Relaxed structures from a DFT study of C on N's site in Si2N2O (Cmc21)

They can include metastable forms and reference structures, such as a clean host or a free molecule. Learned potentials proposed many of the starting structures, and made any amorphous part.

A periodic cell (CN63O32Si64, net moment 1 μB), relaxed in HSEsol:
160
Lattice="-4.4282 -8.2274 -9.672 4.4282 8.2274 -9.672 13.2845 2.7425 0" pbc="T T T"
N 1.941 -0.675 -17.676
N 6.368 2.065 -17.678
N 11.35 2.052 -17.656
O 8.854 1.145 -17.169
O 13.283 3.887 -17.169
Si 1.565 0.828 -16.925
Si 7.288 0.826 -16.928
Si 10.416 0.818 -16.917
Si 11.717 3.566 -16.921
N 2.484 -2.054 -15.26
N 1.935 0.681 -15.257
N 6.914 0.677 -15.261
N 10.781 0.674 -15.25
N 2.491 3.418 -15.256
N 6.367 3.42 -15.259
N 11.34 3.422 -15.255
O -0.011 -1.148 -14.776
O 8.854 4.34 -14.753
O 8.846 -1.153 -14.73
O 4.429 1.595 -14.748
Si 1.55 -0.823 -14.512
Si 7.276 -0.829 -14.506
Si 10.414 -0.832 -14.501
Si 2.862 1.913 -14.505
Si 5.995 1.917 -14.506
Si 11.711 1.914 -14.511
Si 7.289 4.659 -14.507
Si 10.419 4.662 -14.508
N 2.511 -3.416 -12.842
C 6.331 -3.42 -12.827
N 1.894 -0.684 -12.84
N 6.903 -0.661 -12.836
N 10.801 -0.683 -12.838
N 2.491 2.053 -12.838
N 6.373 2.071 -12.84
N 11.352 2.062 -12.842
N 6.915 4.808 -12.84
N 10.791 4.807 -12.843
N 15.213 7.53 -12.836
O 0.012 -4.331 -12.33
O 4.382 -1.492 -12.279
O 8.865 1.148 -12.339
O 4.425 3.885 -12.334
O 13.278 3.909 -12.326
O 8.859 6.632 -12.336
Si -1.555 -4.658 -12.087
Si 1.579 -4.654 -12.089
Si 2.833 -1.901 -12.082
Si 1.555 0.826 -12.087
Si 7.3 0.839 -12.085
Si 10.429 0.823 -12.092
Si 2.861 3.558 -12.087
Si 5.992 3.572 -12.088
Si 11.715 3.57 -12.093
Si 7.295 6.31 -12.089
Si 10.424 6.313 -12.094
Si 5.941 -1.842 -12.039
N -1.934 -4.808 -10.421
N 1.951 -4.809 -10.424
N 6.934 -4.818 -10.387
N 2.466 -2.074 -10.419
N 6.341 -2.024 -10.377
N 1.941 0.673 -10.422
N 6.931 0.692 -10.416
N 10.796 0.672 -10.427
N 2.491 3.413 -10.419
N 6.362 3.426 -10.42
N 11.335 3.416 -10.43
N 6.92 6.165 -10.423
N 10.796 6.163 -10.428
N 11.35 8.908 -10.429
N 15.228 8.897 -10.413
O 0.006 -6.628 -9.916
O 4.437 -3.88 -9.926
O -0.005 -1.14 -9.922
O 8.857 -1.147 -9.908
O 4.432 1.591 -9.912
O 8.852 4.34 -9.917
O 4.432 7.072 -9.906
O 13.286 7.076 -9.923
Si -1.56 -6.311 -9.668
Si 1.572 -6.311 -9.674
Si 2.869 -3.569 -9.671
Si 6.003 -3.558 -9.668
Si 1.559 -0.828 -9.667
Si 7.296 -0.809 -9.65
Si 10.424 -0.829 -9.67
Si 2.865 1.909 -9.67
Si 5.996 1.922 -9.667
Si 11.713 1.913 -9.681
Si 7.287 4.662 -9.669
Si 10.419 4.658 -9.68
Si 5.998 7.401 -9.669
Si 11.721 7.402 -9.682
Si 14.85 7.392 -9.668
Si 16.151 10.128 -9.647
N -1.937 -6.163 -8.003
N 2.498 -3.425 -8.003
N 6.368 -3.42 -7.997
N 1.938 -0.683 -8.003
N 6.928 -0.668 -7.985
N 10.796 -0.68 -8.003
N 2.492 2.058 -8.003
N 6.369 2.07 -8
N 11.346 2.056 -8.017
N 6.91 4.81 -8.003
N 10.8 4.805 -8.018
N 15.214 7.541 -7.999
N 11.345 7.556 -8.019
O 0.002 -4.338 -7.497
O 4.431 -1.592 -7.497
O 8.861 1.156 -7.491
O 4.42 3.89 -7.503
O 13.288 3.885 -7.51
O 8.856 6.628 -7.513
Si -1.564 -4.659 -7.251
Si 1.569 -4.659 -7.254
Si 2.866 -1.918 -7.253
Si 5.997 -1.912 -7.251
Si 1.567 0.822 -7.253
Si 10.426 0.825 -7.252
Si 2.857 3.564 -7.252
Si 5.985 3.573 -7.253
Si 11.723 3.559 -7.275
Si 7.29 6.314 -7.255
Si 10.425 6.315 -7.279
Si 7.296 0.837 -7.243
N 2.489 -2.065 -5.588
N 6.365 -2.059 -5.583
N 1.939 0.679 -5.586
N 6.922 0.689 -5.578
N 10.801 0.673 -5.584
N 2.484 3.418 -5.585
N 6.343 3.43 -5.583
N 11.339 3.403 -5.618
N 10.799 6.168 -5.619
O 8.831 4.329 -5.154
O 0.004 -1.14 -5.082
O 8.856 -1.144 -5.086
O 4.428 1.591 -5.078
Si 10.398 4.651 -4.908
Si 1.569 -0.826 -4.836
Si 7.292 -0.822 -4.836
Si 10.422 -0.831 -4.834
Si 2.863 1.915 -4.835
Si 5.991 1.921 -4.833
Si 11.721 1.915 -4.835
Si 7.279 4.665 -4.846
N 1.949 -0.679 -3.171
N 6.921 -0.676 -3.169
N 11.375 2.027 -3.156
N 2.502 2.065 -3.166
N 6.375 2.069 -3.169
O 8.866 1.147 -2.66
O 13.303 3.878 -2.655
Si 1.587 0.824 -2.415
Si 7.298 0.829 -2.421
Si 10.429 0.808 -2.41
Si 11.752 3.52 -2.379
N 1.949 0.676 -0.748

A periodic cell (CN63O32Si64, charge -1), relaxed in HSEsol:
160
Lattice="-4.4282 -8.2274 -9.672 4.4282 8.2274 -9.672 13.2845 2.7425 0" pbc="T T T"
N 1.944 -0.677 -17.69
N 6.358 2.049 -17.662
N 11.34 2.067 -17.68
O 8.859 1.142 -17.159
O 13.285 3.877 -17.163
Si 1.568 0.815 -16.917
Si 7.291 0.821 -16.922
Si 10.427 0.827 -16.921
Si 11.718 3.567 -16.923
N 2.497 -2.064 -15.287
N 1.947 0.672 -15.255
N 6.924 0.679 -15.253
N 10.813 0.681 -15.257
N 2.486 3.421 -15.256
N 6.368 3.421 -15.259
N 11.347 3.416 -15.256
O 8.874 -1.136 -14.772
O 8.856 4.339 -14.755
O 0.017 -1.14 -14.743
O 4.429 1.604 -14.745
Si 1.595 -0.848 -14.489
Si 7.31 -0.825 -14.509
Si 10.437 -0.822 -14.506
Si 2.859 1.913 -14.503
Si 5.997 1.916 -14.509
Si 11.74 1.915 -14.502
Si 7.289 4.661 -14.513
Si 10.423 4.652 -14.506
N 6.317 -3.408 -12.852
C 2.628 -3.461 -12.801
N 6.968 -0.687 -12.839
N 10.795 -0.681 -12.836
N 1.961 -0.649 -12.831
N 2.484 2.082 -12.839
N 6.376 2.061 -12.843
N 11.359 2.061 -12.836
N 6.917 4.807 -12.846
N 10.786 4.794 -12.837
N 15.227 7.559 -12.841
O -0.012 -4.389 -12.313
O 4.465 -1.408 -12.259
O 8.87 1.166 -12.319
O 4.433 3.89 -12.335
O 13.283 3.906 -12.323
O 8.853 6.626 -12.331
Si -1.567 -4.67 -12.084
Si 1.59 -4.654 -12.087
Si 2.909 -1.908 -12.076
Si 5.986 -1.888 -12.087
Si 1.57 0.833 -12.088
Si 7.305 0.824 -12.092
Si 10.435 0.825 -12.085
Si 2.864 3.579 -12.089
Si 5.999 3.565 -12.095
Si 11.723 3.567 -12.085
Si 7.284 6.313 -12.094
Si 10.42 6.301 -12.088
N -1.953 -4.818 -10.417
N 1.893 -4.816 -10.382
N 6.902 -4.805 -10.428
N 6.385 -2.076 -10.423
N 2.522 -2.026 -10.382
N 1.929 0.699 -10.414
N 6.915 0.672 -10.429
N 10.809 0.674 -10.419
N 2.495 3.434 -10.421
N 6.375 3.416 -10.432
N 11.341 3.416 -10.42
N 6.907 6.163 -10.431
N 10.799 6.157 -10.422
N 11.334 8.899 -10.415
N 15.212 8.911 -10.424
O -0.019 -6.671 -9.89
O 4.42 -3.897 -9.883
O 0.007 -1.133 -9.901
O 8.859 -1.133 -9.908
O 4.427 1.608 -9.92
O 8.856 4.345 -9.924
O 4.417 7.079 -9.918
O 13.285 7.08 -9.91
Si -1.579 -6.321 -9.668
Si 1.546 -6.318 -9.659
Si 2.844 -3.566 -9.691
Si 5.981 -3.569 -9.669
Si 1.579 -0.814 -9.664
Si 7.289 -0.831 -9.671
Si 10.427 -0.828 -9.667
Si 2.861 1.926 -9.671
Si 5.996 1.913 -9.68
Si 11.726 1.916 -9.666
Si 7.288 4.659 -9.678
Si 10.423 4.656 -9.669
Si 5.985 7.401 -9.677
Si 11.717 7.401 -9.67
Si 14.85 7.407 -9.669
Si 16.136 10.149 -9.677
N -1.954 -6.165 -8.002
N 2.482 -3.422 -8.005
N 6.372 -3.422 -8.002
N 1.938 -0.669 -7.991
N 6.915 -0.682 -8.004
N 10.799 -0.678 -8.001
N 2.491 2.07 -8.002
N 6.371 2.057 -8.019
N 11.344 2.065 -8
N 6.915 4.805 -8.02
N 10.8 4.804 -8.005
N 11.352 7.544 -8.002
N 15.231 7.553 -8.004
O -0.003 -4.35 -7.491
O 4.429 -1.601 -7.488
O 8.854 1.137 -7.493
O 4.437 3.884 -7.508
O 13.287 3.894 -7.508
O 8.862 6.632 -7.526
Si -1.57 -4.665 -7.251
Si 1.567 -4.662 -7.258
Si 2.859 -1.92 -7.26
Si 5.995 -1.92 -7.251
Si 1.567 0.832 -7.251
Si 10.421 0.826 -7.251
Si 2.874 3.572 -7.252
Si 6.007 3.56 -7.255
Si 11.724 3.57 -7.251
Si 7.294 6.307 -7.263
Si 10.422 6.31 -7.254
Si 7.284 0.824 -7.249
N 2.489 -2.061 -5.588
N 6.373 -2.073 -5.585
N 1.927 0.684 -5.583
N 6.904 0.668 -5.586
N 10.795 0.682 -5.586
N 2.497 3.425 -5.587
N 6.391 3.397 -5.611
N 11.374 3.43 -5.58
N 10.815 6.174 -5.593
O 8.888 4.353 -5.274
O -0.003 -1.159 -5.068
O 8.857 -1.142 -5.079
O 4.419 1.596 -5.096
Si 10.408 4.666 -4.862
Si 1.562 -0.825 -4.839
Si 7.288 -0.829 -4.832
Si 10.423 -0.823 -4.834
Si 2.86 1.918 -4.834
Si 5.988 1.921 -4.828
Si 11.716 1.922 -4.833
Si 7.328 4.648 -4.836
N 1.929 -0.677 -3.17
N 6.924 -0.702 -3.164
N 6.306 2.01 -3.153
N 2.458 2.063 -3.174
N 11.32 2.072 -3.172
O 8.836 1.13 -2.658
O 13.254 3.887 -2.671
Si 1.538 0.828 -2.424
Si 7.263 0.817 -2.416
Si 10.402 0.832 -2.418
Si 11.68 3.584 -2.428
N 1.914 0.68 -0.757
